Relaxed crystal structures

Fe3Al3Cr2O12 (R-3), relaxed in r2SCAN+U:
{"group": "R-3", "cell": {"a": 9.848, "c": 13.489}, "sites": [["Cr", "6c", 0, 0, 0.3498], ["Cr", "6c", 0, 0, 0.1488], ["Al", "18f", 0.5029, 0.0046, 0.3477], ["Fe", "18f", 0.5048, 0.003, 0.1418], ["O", "18f", 0.8524, 0.0119, 0.2516], ["O", "18f", 0.3519, 0.0071, 0.2564], ["O", "18f", 0.8468, 0.5036, 0.2535], ["O", "18f", 0.3507, 0.5002, 0.2523]]}

Co3Al3Cr2O12 (R-3), relaxed in r2SCAN+U:
{"group": "R-3", "cell": {"a": 9.665, "c": 13.133}, "sites": [["Cr", "6c", 0, 0, 0.3518], ["Cr", "6c", 0, 0, 0.1523], ["Al", "18f", 0.5005, 0.0002, 0.3525], ["Co", "18f", 0.4998, 0.0001, 0.1554], ["O", "18f", 0.8447, 0.0034, 0.2508], ["O", "18f", 0.3484, 0.001, 0.2504], ["O", "18f", 0.8506, 0.5028, 0.2534], ["O", "18f", 0.3484, 0.4961, 0.2491]]}

Co3Al3Cr2O12 (R3), relaxed in r2SCAN+U:
{"group": "R3", "cell": {"a": 4.814, "c": 26.388}, "sites": [["Al", "3a", 0, 0, 0.0752], ["Al", "3a", 0, 0, 0.1739], ["Cr", "3a", 0, 0, 0.3253], ["Al", "3a", 0, 0, 0.4276], ["Co", "3a", 0, 0, 0.5752], ["Cr", "3a", 0, 0, 0.674], ["Co", "3a", 0, 0, 0.826], ["Co", "3a", 0, 0, 0.9204], ["O", "9b", 0.6943, -0.0056, 0.1252], ["O", "9b", 0.3103, 0.0106, 0.3768], ["O", "9b", 0.6917, -0.0068, 0.6222], ["O", "9b", 0.3027, -0.0066, 0.8736]]}

Co3Al3Cr2O12 (R3), relaxed in r2SCAN:
{"group": "R3", "cell": {"a": 4.804, "c": 26.345}, "sites": [["Al", "3a", 0, 0, 0.0752], ["Al", "3a", 0, 0, 0.1739], ["Cr", "3a", 0, 0, 0.3252], ["Al", "3a", 0, 0, 0.4276], ["Co", "3a", 0, 0, 0.575], ["Cr", "3a", 0, 0, 0.6737], ["Co", "3a", 0, 0, 0.8264], ["Co", "3a", 0, 0, 0.9206], ["O", "9b", 0.6943, -0.0054, 0.1253], ["O", "9b", 0.3105, 0.0103, 0.3767], ["O", "9b", 0.6914, -0.0064, 0.6221], ["O", "9b", 0.3022, -0.0063, 0.8738]]}

Al3Cr2V3O12 (R3), relaxed in r2SCAN+U:
{"group": "R3", "cell": {"a": 4.913, "c": 27.056}, "sites": [["Al", "3a", 0, 0, 0.0725], ["Al", "3a", 0, 0, 0.1707], ["Cr", "3a", 0, 0, 0.3257], ["Al", "3a", 0, 0, 0.4239], ["V", "3a", 0, 0, 0.571], ["Cr", "3a", 0, 0, 0.6725], ["V", "3a", 0, 0, 0.8186], ["V", "3a", 0, 0, 0.9217], ["O", "9b", 0.6925, -0.0201, 0.1212], ["O", "9b", 0.3112, 0.009, 0.3752], ["O", "9b", 0.695, 0.002, 0.6234], ["O", "9b", 0.3028, -0.0168, 0.87]]}

Al3Cr5O12 (R3), relaxed in r2SCAN+U:
{"group": "R3", "cell": {"a": 4.888, "c": 26.852}, "sites": [["Al", "3a", 0, 0, 0.0725], ["Al", "3a", 0, 0, 0.1706], ["Cr", "3a", 0, 0, 0.3252], ["Al", "3a", 0, 0, 0.4245], ["Cr", "3a", 0, 0, 0.5728], ["Cr", "3a", 0, 0, 0.6726], ["Cr", "3a", 0, 0, 0.8215], ["Cr", "3a", 0, 0, 0.9198], ["O", "9b", 0.6937, -0.0139, 0.1217], ["O", "9b", 0.3103, 0.0095, 0.3751], ["O", "9b", 0.693, -0.0016, 0.6225], ["O", "9b", 0.3047, -0.0144, 0.8705]]}

Mn3Cr2Si3O12 (Ia-3d), relaxed in r2SCAN+U:
{"group": "Ia-3d", "cell": {"a": 11.782}, "sites": [["Mn", "24c", 0.125, 0, 0.25], ["Cr", "16a", 0, 0, 0], ["Si", "24d", 0.375, 0, 0.25], ["O", "96h", 0.036, 0.0509, 0.6558]]}

Co3Al3Cr2O12 (R3), relaxed in r2SCAN+U:
{"group": "R3", "cell": {"a": 4.808, "c": 52.765}, "sites": [["Cr", "3a", 0, 0, 0.0621], ["Al", "3a", 0, 0, 0.1127], ["Al", "3a", 0, 0, 0.1849], ["Co", "3a", 0, 0, 0.2336], ["Co", "3a", 0, 0, 0.3087], ["Cr", "3a", 0, 0, 0.3581], ["Al", "3a", 0, 0, 0.437], ["Al", "3a", 0, 0, 0.4871], ["Co", "3a", 0, 0, 0.5607], ["Co", "3a", 0, 0, 0.608], ["Cr", "3a", 0, 0, 0.6841], ["Cr", "3a", 0, 0, 0.7355], ["Al", "3a", 0, 0, 0.8109], ["Al", "3a", 0, 0, 0.8612], ["Co", "3a", 0, 0, 0.9342], ["Co", "3a", 0, 0, 0.9816], ["O", "9b", 0.3016, -0.0101, 0.0877], ["O", "9b", 0.6983, 0.0036, 0.2099], ["O", "9b", 0.3087, 0.0058, 0.3325], ["O", "9b", 0.6937, 0.0001, 0.4619], ["O", "9b", 0.3032, 0.0013, 0.5842], ["O", "9b", 0.692, -0.0012, 0.7099], ["O", "9b", 0.3059, 0.001, 0.836], ["O", "9b", 0.6966, -0.0005, 0.9581]]}

Co3Al3Cr2O12 (P21), relaxed in r2SCAN+U:
{"group": "P2_1", "cell": {"a": 8.398, "b": 9.188, "c": 4.933, "beta": 90.15}, "sites": [["Co", "2a", 0.8338, 0, 0.6771], ["Al", "2a", 0.6595, -0.0025, 0.1789], ["Al", "2a", 0.3461, 0.7711, 0.1786], ["Al", "2a", 0.1519, 0.7726, 0.6781], ["Co", "2a", 0.6467, 0.6901, 0.7985], ["Co", "2a", 0.8566, 0.6914, 0.3008], ["Cr", "2a", 0.4757, 0.9879, 0.6712], ["Cr", "2a", 0.0208, 0.9879, 0.1649], ["O", "2a", 0.831, 0.8978, 0.3421], ["O", "2a", 0.6651, 0.8952, 0.8478], ["O", "2a", 0.4769, 0.6209, 0.0186], ["O", "2a", 0.0243, 0.6197, 0.5228], ["O", "2a", 0.6637, 0.615, 0.4498], ["O", "2a", 0.8405, 0.6156, 0.9505], ["O", "2a", 0.6674, 0.1151, 0.5181], ["O", "2a", 0.8272, 0.1157, 0.0222], ["O", "2a", 0.3294, 0.8551, 0.8385], ["O", "2a", 0.1682, 0.8548, 0.3382], ["O", "2a", 0.4997, 0.8861, 0.334], ["O", "2a", -0.0013, 0.8835, 0.8398]]}
